Relaxed surfaces of Ti2Ga2O7 (P2/m)

Miller indices refer to the conventional cell with roughly a = 15.3 Å, b = 3.0 Å, c = 10.3 Å, beta = 91.5°. A slab's termination, or an adsorbate's site, needn't be the most stable one. Unless it was free, the lattice is the bulk crystal's, which may come from another functional.

A (10-1) slab (16 Ga, 56 O and 16 Ti atoms), relaxed in r2SCAN:
88
Lattice="2.9853 0 0 0 18.5479 0 0 0 35.171" pbc="T T F"
O 0 7.27 7.219
Ti 1.493 8.038 7.971
O 0 9.412 8.352
O 0 13.836 8.877
O 1.493 7.393 9.719
Ga 0 10.641 9.696
O 1.493 11.667 9.717
Ti 1.493 13.676 9.915
O 1.493 15.655 10.364
Ga 0 7.638 10.956
Ti 0 16.62 11.133
O 0 9.547 11.252
O 0 13.424 11.365
O 1.493 17.906 11.364
O 1.493 3.744 12.05
O 1.493 7.401 12.188
Ga 1.493 9.714 12.749
O 0 1.456 12.785
O 1.493 11.584 12.842
O 0 16.107 12.812
Ga 1.493 0.441 12.909
Ti 0 3.452 13.09
Ti 0 12.852 13.119
O 0 5.381 13.716
O 1.493 13.974 13.686
Ga 1.493 6.389 13.777
O 0 9.261 13.795
Ga 1.493 15.843 14.121
O 1.493 17.865 14.393
O 1.493 3.112 14.463
O 1.493 7.497 15.233
O 0 12.165 15.202
O 0 15.843 15.383
Ti 0 8.721 15.707
O 0 1.329 15.935
Ga 0 17.97 15.879
O 1.493 9.93 16.003
Ti 1.493 2.541 16.248
Ti 1.493 11.868 16.346
O 0 3.793 16.716
O 1.493 13.8 16.907
Ga 0 14.844 16.979
O 1.493 17.628 16.977
O 0 8.123 17.514
O 0 11.575 17.657
O 1.493 2.07 18.194
Ga 0 4.854 18.192
O 1.493 5.898 18.264
O 0 15.905 18.455
Ti 1.493 7.83 18.825
Ti 1.493 17.157 18.923
O 1.493 9.768 19.168
O 0 18.368 19.236
Ga 0 1.728 19.292
Ti 0 10.977 19.464
O 0 3.855 19.788
O 1.493 12.201 19.938
O 0 7.533 19.969
O 1.493 16.586 20.708
O 1.493 1.832 20.778
Ga 1.493 3.855 21.05
O 0 10.437 21.376
Ga 1.493 13.309 21.394
O 1.493 5.724 21.485
O 0 14.317 21.455
Ti 0 6.846 22.052
Ti 0 16.245 22.081
Ga 1.493 0.709 22.262
O 1.493 8.114 22.329
O 0 3.591 22.359
Ga 1.493 9.983 22.422
O 0 18.242 22.386
O 1.493 12.296 22.983
O 1.493 15.954 23.121
O 1.493 1.792 23.807
O 0 6.273 23.806
O 0 10.151 23.919
Ti 0 3.078 24.038
Ga 0 12.06 24.215
O 1.493 4.043 24.807
Ti 1.493 6.022 25.256
O 1.493 8.03 25.454
Ga 0 9.056 25.475
O 1.493 12.305 25.452
O 0 5.862 26.293
O 0 10.285 26.818
Ti 1.493 11.66 27.2
O 0 12.428 27.952

A (001) slab (8 Ga, 28 O and 8 Ti atoms), relaxed in r2SCAN with the first 18 atoms held:
44
Lattice="2.9853 0 0 0 15.3793 0 0 0 25.5713" pbc="T T F"
O 0 2.57 11.342
O 0 9.896 11.28
O 1.493 12.487 11.334
O 1.493 4.922 11.708
Ti 1.493 8.629 11.653
O 0 14.79 11.794
O 0 7.417 11.92
Ga 0 11.624 11.913
Ga 1.493 2.957 12.506
Ga 0 5.704 12.833
O 1.493 1.222 13.351
O 1.493 9.247 13.438
O 0 3.76 13.623
Ti 0 0.004 13.704
O 0 11.628 13.785
O 1.493 6.14 13.97
O 1.493 14.166 14.057
Ga 0 9.684 14.575
O 1.493 7.554 7.408
Ti 0 7.609 8.503
O 1.493 3.267 9.123
O 0 5.809 9.199
O 0 13.912 9.474
O 1.493 0.859 9.594
Ti 0 1.99 9.654
O 1.493 8.202 9.721
Ga 1.493 4.955 9.833
Ti 1.493 14.253 10.505
Ga 1.493 12.422 14.832
Ga 0 3.701 15.537
O 0 0.523 15.584
O 0 7.919 15.551
Ti 1.493 6.718 15.67
O 1.493 10.467 15.668
O 0 12.834 16.021
O 1.493 2.916 16.093
O 0 5.504 16.156
Ti 1.493 0.996 16.933
Ga 1.493 10.266 17.626
Ti 0 13.285 17.734
O 1.493 14.523 17.769
O 0 1.477 17.887
O 0 9.438 18.077
O 1.493 12.099 18.234

A (301) slab (24 Ga, 84 O and 24 Ti atoms), relaxed in r2SCAN:
132
Lattice="2.9853 0 0 0 34.721 0 0 0 29.9891" pbc="T T F"
O 1.493 6.042 7.276
O 0 26.661 7.75
O 1.493 12.476 8.117
Ga 0 6.063 8.191
O 0 33.012 8.58
Ga 1.493 26.692 8.664
O 0 10.188 8.777
Ti 0 12.124 9.109
O 0 7.731 9.24
Ga 1.493 9.075 9.155
O 1.493 18.767 9.266
O 1.493 30.75 9.289
O 0 4.752 9.616
Ti 1.493 32.678 9.579
O 0 14.168 9.744
Ga 0 29.636 9.68
O 1.493 28.307 9.759
O 0 16.561 10.038
O 1.493 0.049 10.113
O 1.493 25.359 10.08
Ti 1.493 15.312 10.153
O 1.493 2.454 10.348
Ti 0 18.612 10.317
Ti 0 1.198 10.48
O 1.493 11.822 10.543
O 0 20.664 10.631
Ti 1.493 4.507 10.834
O 0 23.085 10.844
Ti 1.493 21.835 11.039
O 0 32.414 11.023
O 1.493 8.968 11.118
O 1.493 6.35 11.219
Ga 0 7.548 11.271
Ti 0 25.111 11.276
O 0 29.544 11.642
O 1.493 18.381 11.726
O 0 26.933 11.713
Ga 1.493 28.134 11.833
Ga 1.493 10.688 11.938
O 1.493 15.158 12.031
O 0 4.117 12.083
O 0 1.049 12.366
Ga 0 31.285 12.433
O 1.493 24.758 12.567
O 1.493 21.68 12.862
O 0 10.774 13.005
Ga 0 15.353 13.112
O 0 7.64 13.212
Ga 1.493 1.27 13.43
O 1.493 31.359 13.488
Ga 1.493 18.383 13.572
O 1.493 28.147 13.761
O 0 17.017 13.877
O 0 19.613 13.885
Ga 0 4.251 13.993
O 1.493 2.893 14.237
O 1.493 5.462 14.169
Ti 0 21.47 14.162
O 0 13.967 14.279
Ti 1.493 7.35 14.387
O 0 23.388 14.435
Ti 1.493 24.686 14.477
O 1.493 34.552 14.571
O 0 25.922 14.651
O 1.493 9.304 14.84
Ti 0 10.543 14.995
Ti 0 27.903 14.995
O 1.493 11.782 15.149
O 0 29.885 15.338
O 1.493 21.255 15.418
Ti 1.493 31.121 15.512
Ti 1.493 13.736 15.603
O 0 32.419 15.554
O 0 7.119 15.71
O 1.493 15.624 15.821
O 1.493 18.193 15.752
Ti 0 34.337 15.827
Ga 0 16.835 15.996
O 0 1.473 16.104
O 0 4.069 16.112
O 1.493 27.66 16.228
Ga 1.493 2.703 16.417
O 1.493 24.448 16.501
Ga 1.493 19.816 16.559
O 0 13.446 16.778
Ga 0 5.733 16.877
O 0 10.312 16.984
O 1.493 34.127 17.127
O 1.493 31.049 17.422
O 0 20.037 17.623
Ga 0 24.522 17.556
O 0 16.969 17.906
O 1.493 5.928 17.958
Ga 1.493 10.398 18.051
Ga 1.493 27.673 18.156
O 1.493 2.705 18.263
O 0 26.263 18.347
O 0 28.874 18.276
Ga 0 13.538 18.718
Ti 0 30.696 18.713
O 1.493 14.736 18.77
O 1.493 12.118 18.871
O 0 23.393 18.966
Ti 1.493 33.972 18.95
O 0 32.722 19.145
Ti 1.493 16.579 19.156
O 0 0.422 19.358
O 1.493 9.264 19.446
Ti 0 19.888 19.509
O 1.493 18.632 19.641
Ti 0 2.474 19.672
Ti 1.493 5.774 19.836
O 1.493 21.037 19.876
O 1.493 30.448 19.909
O 0 4.525 19.951
O 0 6.918 20.245
O 1.493 27.5 20.23
Ga 0 26.171 20.309
O 0 16.333 20.373
Ti 1.493 23.129 20.41
O 1.493 2.319 20.723
O 0 13.355 20.749
O 1.493 25.057 20.7
Ga 1.493 12.011 20.834
Ti 0 8.962 20.88
O 0 10.898 21.212
Ga 1.493 29.115 21.325
O 0 22.795 21.409
Ga 0 15.023 21.798
O 1.493 8.61 21.872
O 0 29.146 22.239
O 1.493 15.044 22.713

A (100) slab (8 Ga, 28 O and 8 Ti atoms), relaxed in r2SCAN with the first 23 atoms held:
44
Lattice="2.9853 0 0 0 10.3744 0 0 0 30.7969" pbc="T T F"
O 1.493 5.852 12.058
O 1.493 2.365 12.419
Ga 1.493 9.171 12.362
O 0 8.008 12.748
Ti 0 6.213 13.31
O 0 4.256 13.813
O 1.493 10.015 14.097
Ti 1.493 3.107 14.295
O 1.493 6.516 14.525
O 0 1.904 14.722
Ti 0 10.368 15.315
O 0 8.458 15.908
O 1.493 3.846 16.105
Ti 1.493 7.255 16.336
O 1.493 0.347 16.533
O 0 6.106 16.817
Ti 0 4.149 17.321
O 0 2.354 17.882
O 1.493 7.997 18.211
Ga 1.493 1.191 18.269
O 1.493 4.51 18.573
O 0 0.073 19.071
Ga 0 8.576 19.074
O 0 1.931 7.347
Ti 1.493 1.772 8.4
O 1.493 10.326 8.848
O 0 5.979 9.39
O 0 2.221 9.759
Ga 0 9.452 9.756
Ga 1.493 6.369 10.242
O 1.493 8.359 10.375
Ga 0 1.85 11.53
O 0 10.315 11.518
O 1.493 1.991 20.225
Ga 1.493 3.824 20.269
O 0 8.226 20.838
Ga 0 0.732 20.939
O 0 4.377 21.171
O 1.493 0.035 21.762
Ti 1.493 8.411 22.307
O 1.493 6.467 22.588
Ti 0 5.169 22.934
O 0 8.662 23.33
O 1.493 4.294 23.606
